Relaxed point defects in Ba2Cu2ThTe5 (C2/m)

Each is one defect in a periodic cell, named by the atoms that it adds and removes. Nearby atoms may have rearranged, and its site needn't be the most stable one. Unless it was free, the lattice is the bulk crystal's, which may come from another functional.

Th in place of one Te atom (Ba10Cu10Te24Th6, charge +4), relaxed in r2SCAN+rVV10:
50
Lattice="-4.479 0 9.345 -7.5054 11.2373 -0.0119 -7.5054 -11.2373 -0.0119" pbc="T T T"
Th -7.582 -2.356 0.039
Th -7.624 2.254 0.013
Th -7.6 6.818 0
Te -9.755 -4.629 0.587
Te -2.234 -2.15 0.592
Te -9.706 4.566 0.67
Te -9.645 -0.074 0.804
Te -2.468 2.196 1.015
Cu -13.948 2.177 1.357
Cu -8.063 9.267 2.574
Cu -8.18 -4.648 2.658
Te -13.586 -0.177 2.679
Ba -4.575 -0.033 2.685
Cu -8.153 4.71 2.722
Cu -8.112 -0.083 2.845
Ba -4.447 4.565 2.756
Ba -11.413 6.911 2.916
Te -6.569 -6.822 3.026
Ba -11.166 -2.501 3.009
Ba -11.045 2.294 2.984
Te -6.996 2.32 3.044
Te -6.864 6.968 3.035
Te -6.909 -2.419 3.101
Th -8.145 -9.463 3.515
Te -9.55 10.054 4.549
Te -9.738 -5.08 4.722
Te -9.749 4.67 4.812
Te -9.753 -0.081 4.872
Te -5.46 -0.001 6.227
Te -12.976 2.207 6.209
Te -12.965 -6.712 6.317
Te -12.736 -2.348 6.334
Te -12.692 6.908 6.287
Ba -8.071 6.908 6.541
Ba -8.127 -2.394 6.607
Cu -11.324 9.215 6.59
Cu -11.413 -4.597 6.731
Cu -11.643 0 6.716
Ba -8.146 2.279 6.675
Cu -11.621 4.502 6.652
Cu -11.973 -8.983 6.834
Ba -7.752 -6.583 6.855
Ba -15.266 -0.158 7.114
Te -17.378 2.274 8.307
Te -10.019 -0.016 8.739
Te -10.018 4.512 8.728
Te -17.44 -2.226 8.754
Te -9.946 -4.61 8.884
Th -4.591 0.053 9.196
Th -12.13 -6.872 9.32

Th in place of one Te atom (Ba10Cu10Te24Th6, charge +6), loosely relaxed in r2SCAN+rVV10:
50
Lattice="-4.479 0 9.345 -7.5054 11.2373 -0.0119 -7.5054 -11.2373 -0.0119" pbc="T T T"
Th -7.554 -2.276 0.047
Th -7.622 6.692 0.005
Th -7.596 2.236 0.052
Te -9.771 -4.53 0.566
Te -2.257 -2.236 0.586
Te -9.719 4.496 0.685
Te -9.6 -0.056 0.91
Te -1.969 2.132 1.124
Cu -14.187 2.211 1.455
Te -13.715 -0.151 2.537
Cu -8.201 -4.601 2.641
Ba -4.47 -0.062 2.616
Cu -8.108 9.186 2.583
Cu -8.136 4.615 2.733
Ba -4.358 4.567 2.695
Cu -8.038 -0.069 2.928
Ba -11.177 2.297 2.939
Ba -11.452 6.83 2.925
Te -6.709 -6.874 3.004
Ba -11.253 -2.471 3.028
Te -6.876 2.301 3.046
Te -6.873 6.908 3.029
Te -6.851 -2.409 3.089
Th -15.57 1.639 3.944
Te -9.489 10.037 4.615
Te -9.735 -5.012 4.713
Te -9.818 -0.035 4.836
Te -9.774 4.593 4.784
Te -5.407 0.003 6.1
Te -12.9 -6.704 6.245
Te -13.102 2.149 6.178
Te -12.702 6.842 6.277
Te -12.77 -2.324 6.35
Ba -8.118 -2.356 6.509
Ba -8.06 6.843 6.465
Cu -11.32 9.148 6.521
Ba -8.123 2.269 6.603
Cu -11.639 4.437 6.618
Cu -11.394 -4.538 6.709
Cu -11.655 -0.004 6.714
Cu -11.966 -8.984 6.848
Ba -7.828 -6.554 6.891
Ba -15.316 -0.229 7.321
Te -17.507 2.257 8.49
Te -17.472 -2.344 8.741
Te -9.981 0.016 8.703
Te -9.998 4.454 8.687
Te -9.894 -4.509 8.859
Th -4.629 -0.172 9.036
Th -12.108 -6.624 9.208

Th in place of one Te atom (Ba10Cu10Te24Th6, charge -2), loosely relaxed in r2SCAN+rVV10:
50
Lattice="-4.479 0 9.345 -7.5054 11.2373 -0.0119 -7.5054 -11.2373 -0.0119" pbc="T T T"
Th -7.419 -6.694 -0.001
Th -7.658 -2.013 0.003
Th -7.672 2.016 0.001
Th -7.424 6.687 -0.002
Te -9.653 -4.518 0.598
Te -2.098 -2.255 0.577
Te -2.096 2.254 0.576
Te -9.664 4.524 0.595
Th -10.389 -0.013 0.873
Cu -7.885 0.002 2.215
Cu -8.008 -8.974 2.649
Cu -8.038 -4.362 2.603
Cu -8.044 4.364 2.598
Ba -11.449 -6.783 2.735
Ba -3.924 0.001 2.75
Ba -11.454 6.783 2.74
Cu -8.016 8.973 2.655
Te -14.146 -0.003 2.943
Te -6.787 -6.622 3.025
Ba -11.71 -2.543 3.022
Te -6.584 -2.238 2.994
Te -6.586 2.243 2.987
Ba -11.705 2.535 3.003
Te -6.794 6.62 3.021
Te -9.777 -0.003 4.215
Te -9.722 -8.977 4.692
Te -9.67 -4.585 4.699
Te -9.674 4.58 4.694
Te -9.722 8.974 4.699
Te -12.777 -2.292 6.292
Ba -15.308 0.002 6.33
Te -5.206 -0.003 6.342
Te -12.773 2.289 6.284
Te -12.767 -6.785 6.363
Ba -8.005 -2.214 6.423
Ba -8.004 2.215 6.415
Te -12.769 6.778 6.364
Cu -11.453 -0.002 6.488
Ba -7.962 -6.76 6.644
Ba -7.963 6.752 6.648
Cu -11.445 -4.537 6.664
Cu -11.444 4.531 6.663
Cu -11.359 -8.998 6.797
Cu -11.363 8.99 6.802
Te -9.79 0.005 8.529
Te -9.866 -4.409 8.735
Te -9.869 4.404 8.736
Te -17.206 -2.169 8.863
Te -17.198 2.163 8.852
Th -19.473 -0.001 9.313

Th in place of one Te atom (Ba10Cu10Te24Th6, charge +3, atomic moments summing to 0.6 μB), loosely relaxed in r2SCAN+rVV10:
50
Lattice="-4.479 0 9.345 -7.5054 11.2373 -0.0119 -7.5054 -11.2373 -0.0119" pbc="T T T"
Th -0.078 0.002 0.122
Te -9.685 -4.438 0.489
Te -9.687 4.442 0.489
Te -2.173 -2.288 0.562
Te -2.174 2.292 0.565
Te -9.538 0.004 0.741
Cu -7.744 -9.062 2.379
Cu -7.724 9.083 2.361
Cu -8.091 -4.47 2.565
Cu -8.093 4.48 2.564
Ba -11.448 -2.38 2.733
Ba -4.068 0.002 2.746
Ba -11.444 2.38 2.733
Ba -11.473 -6.779 2.783
Cu -7.954 0.003 2.793
Ba -11.467 6.786 2.785
Te -6.698 -6.685 2.915
Te -6.682 -2.271 2.928
Te -6.686 2.277 2.926
Te -6.703 6.695 2.913
Th -14.673 -0.002 4.198
Te -9.454 -9.193 4.641
Te -9.734 -4.517 4.634
Te -9.884 0 4.598
Te -9.734 4.521 4.635
Te -9.455 9.196 4.636
Te -12.715 -6.782 6.236
Te -12.952 -2.128 6.231
Te -12.951 2.13 6.229
Te -12.713 6.782 6.232
Ba -7.927 -2.211 6.419
Te -5.135 0 6.378
Ba -7.928 2.211 6.42
Ba -7.965 -6.695 6.49
Ba -7.966 6.702 6.491
Cu -11.517 -4.44 6.573
Cu -11.517 4.438 6.574
Cu -11.306 -8.999 6.655
Cu -11.502 0 6.667
Cu -11.3 8.997 6.651
Ba -15.78 0.001 7.336
Te -9.886 -4.434 8.635
Te -9.886 4.434 8.636
Te -9.858 0 8.673
Te -17.456 -2.353 8.865
Te -17.454 2.357 8.865
Th -12.048 -6.636 9.265
Th -11.973 -2.229 9.289
Th -11.972 2.231 9.287
Th -12.046 6.641 9.262

Th in place of one Te atom (Ba10Cu10Te24Th6, charge +5, atomic moments summing to 0.6 μB), loosely relaxed in r2SCAN+rVV10:
50
Lattice="-4.479 0 9.345 -7.5054 11.2373 -0.0119 -7.5054 -11.2373 -0.0119" pbc="T T T"
Th -7.568 -2.314 0.042
Th -7.623 2.252 0.024
Th -7.611 6.775 0.003
Te -9.761 -4.577 0.568
Te -2.242 -2.176 0.597
Te -9.72 4.55 0.68
Te -9.637 -0.065 0.843
Te -2.288 2.18 1.057
Cu -13.931 2.207 1.425
Cu -8.196 -4.618 2.645
Te -13.62 -0.159 2.616
Cu -8.074 9.257 2.583
Ba -4.543 -0.032 2.655
Ba -4.422 4.566 2.723
Cu -8.153 4.691 2.726
Cu -8.1 -0.074 2.875
Ba -11.429 6.892 2.918
Te -6.633 -6.847 2.991
Ba -11.191 -2.49 3.027
Ba -11.061 2.297 2.995
Te -6.962 2.319 3.042
Te -6.868 6.958 3.033
Te -6.891 -2.408 3.094
Th -15.617 1.72 3.675
Te -9.528 10.081 4.573
Te -9.732 -5.071 4.713
Te -9.751 4.66 4.813
Te -9.769 -0.065 4.871
Te -5.446 0.002 6.18
Te -13.036 2.188 6.182
Te -12.942 -6.703 6.273
Te -12.741 -2.336 6.338
Te -12.697 6.88 6.279
Ba -8.064 6.904 6.52
Ba -8.122 -2.384 6.575
Cu -11.633 4.466 6.639
Cu -11.34 9.195 6.576
Cu -11.401 -4.578 6.715
Cu -11.653 0.008 6.709
Ba -8.135 2.281 6.659
Cu -11.98 -8.979 6.833
Ba -7.787 -6.567 6.88
Ba -15.286 -0.185 7.194
Te -17.436 2.274 8.375
Te -17.457 -2.264 8.747
Te -10.01 0.006 8.725
Te -10.015 4.488 8.711
Te -9.931 -4.568 8.874
Th -4.606 -0.021 9.14
Th -12.13 -6.763 9.262

Th in place of one Te atom (Ba10Cu10Te24Th6, charge -1, atomic moments summing to 0.6 μB), relaxed in r2SCAN+rVV10:
50
Lattice="-4.479 0 9.345 -7.5054 11.2373 -0.0119 -7.5054 -11.2373 -0.0119" pbc="T T T"
Th -7.425 -6.687 0.002
Th -7.641 -2.025 0.034
Th -7.646 2.025 0.032
Th -7.426 6.684 0.001
Te -9.645 -4.51 0.589
Te -2.085 -2.248 0.563
Te -2.082 2.249 0.561
Te -9.65 4.512 0.585
Th -10.347 -0.008 0.917
Cu -7.855 0.001 2.241
Cu -8.015 -8.965 2.649
Cu -8.045 -4.355 2.608
Cu -8.048 4.357 2.603
Ba -11.459 -6.762 2.722
Ba -3.916 -0.001 2.731
Ba -11.456 6.763 2.722
Cu -8.018 8.968 2.651
Te -14.158 0.001 2.927
Te -6.796 -6.617 3.027
Te -6.571 -2.244 3.004
Te -6.575 2.245 3.002
Te -6.801 6.617 3.028
Ba -11.75 -2.539 3.076
Ba -11.744 2.537 3.067
Te -9.777 -0.003 4.21
Te -9.74 -8.951 4.666
Te -9.686 -4.558 4.691
Te -9.686 4.556 4.69
Te -9.74 8.949 4.669
Te -12.816 -2.281 6.337
Ba -15.388 -0.001 6.262
Te -5.188 -0.003 6.333
Te -12.814 2.276 6.332
Te -12.739 -6.791 6.365
Ba -7.983 -2.221 6.423
Ba -7.983 2.217 6.422
Te -12.743 6.783 6.363
Cu -11.476 -0.003 6.487
Ba -7.961 -6.726 6.615
Ba -7.962 6.723 6.619
Cu -11.446 -4.523 6.663
Cu -11.446 4.517 6.662
Cu -11.338 -9.014 6.788
Cu -11.344 9.004 6.788
Te -9.804 0 8.524
Te -9.873 -4.39 8.738
Te -9.874 4.385 8.737
Te -17.176 -2.159 8.841
Te -17.172 2.156 8.842
Th -19.459 -0.003 9.297

Th in place of one Ba atom (Ba9Cu10Te25Th6, charge +2), relaxed in r2SCAN+rVV10:
50
Lattice="-4.479 0 9.345 -7.5054 11.2373 -0.0119 -7.5054 -11.2373 -0.0119" pbc="T T T"
Th -7.531 -2.264 -0.004
Th -14.988 -0.002 0.006
Th -7.53 2.261 -0.004
Te -9.708 -0.006 0.436
Te -9.631 -4.559 0.556
Te -2.13 -2.233 0.619
Te -2.128 2.232 0.615
Te -9.637 4.558 0.56
Cu -7.982 -8.985 2.611
Cu -8.051 -4.496 2.634
Cu -8.116 0.001 2.599
Cu -8.053 4.496 2.635
Cu -7.985 8.987 2.62
Ba -11.483 -2.271 2.758
Ba -4.03 0 2.826
Ba -11.482 2.269 2.759
Ba -11.479 -6.8 2.857
Ba -11.477 6.793 2.855
Te -6.673 -6.725 2.976
Te -6.745 -2.227 2.973
Te -6.746 2.226 2.979
Te -6.674 6.723 2.978
Te -14.19 0 3.076
Te -9.8 -0.003 4.644
Te -9.774 -4.492 4.658
Te -9.774 4.491 4.658
Te -9.547 -9.171 4.782
Te -9.55 9.167 4.788
Te -12.757 -6.799 6.318
Te -12.944 -2.181 6.324
Te -12.945 2.174 6.318
Te -12.752 6.782 6.317
Th -15.369 -0.001 6.428
Te -5.294 -0.007 6.381
Ba -7.966 -6.668 6.535
Ba -7.999 -2.233 6.505
Ba -8.004 2.228 6.505
Ba -7.967 6.658 6.538
Cu -11.42 -9.039 6.676
Cu -11.482 -4.515 6.655
Cu -11.541 -0.003 6.655
Cu -11.481 4.486 6.658
Cu -11.421 9.021 6.683
Te -9.872 -4.468 8.723
Te -17.244 -2.154 8.658
Te -9.9 -0.008 8.715
Te -17.245 2.15 8.655
Te -9.863 4.467 8.722
Th -11.945 -6.777 9.321
Th -11.946 6.77 9.323

Th in place of one Cu atom (Ba10Cu9Te25Th6, charge +3), loosely relaxed in r2SCAN+rVV10:
50
Lattice="-4.479 0 9.345 -7.5054 11.2373 -0.0119 -7.5054 -11.2373 -0.0119" pbc="T T T"
Th -7.491 -6.792 0.038
Th -7.49 6.789 0.038
Th -7.493 -2.395 0.083
Th -14.988 -0.002 0.068
Th -7.494 2.393 0.084
Te -9.538 -0.001 0.395
Te -9.641 -4.566 0.559
Te -9.642 4.568 0.562
Te -2.11 -2.207 0.693
Te -2.109 2.204 0.693
Cu -7.825 0.001 2.362
Ba -11.458 -2.329 2.549
Ba -11.458 2.326 2.549
Cu -7.966 -9.043 2.74
Cu -8.061 -4.527 2.657
Cu -8.061 4.528 2.659
Cu -7.966 9.044 2.739
Ba -4.001 -0.001 2.81
Ba -11.494 -6.696 2.861
Ba -11.495 6.694 2.862
Te -6.695 -6.754 3.038
Te -6.658 -2.271 2.997
Te -6.659 2.271 2.999
Te -6.695 6.754 3.039
Te -14.026 0 3.252
Te -9.457 -0.004 4.38
Te -9.776 -4.314 4.648
Te -9.777 4.311 4.649
Te -9.79 -8.971 4.652
Te -9.79 8.968 4.651
Th -11.876 0.002 5.949
Te -12.768 -6.792 6.37
Te -12.989 -2.693 6.399
Te -12.994 2.691 6.403
Te -12.77 6.784 6.371
Ba -8.207 -6.609 6.483
Ba -15.823 -0.001 6.539
Te -5.242 -0.005 6.451
Ba -8.205 6.607 6.482
Ba -7.863 -2.264 6.6
Ba -7.863 2.26 6.599
Cu -11.438 -9.007 6.721
Cu -11.312 -4.705 6.733
Cu -11.311 4.698 6.734
Cu -11.436 8.995 6.723
Te -9.994 -0.002 8.505
Te -9.796 -4.511 8.814
Te -17.338 -2.243 8.754
Te -17.34 2.237 8.754
Te -9.795 4.505 8.814
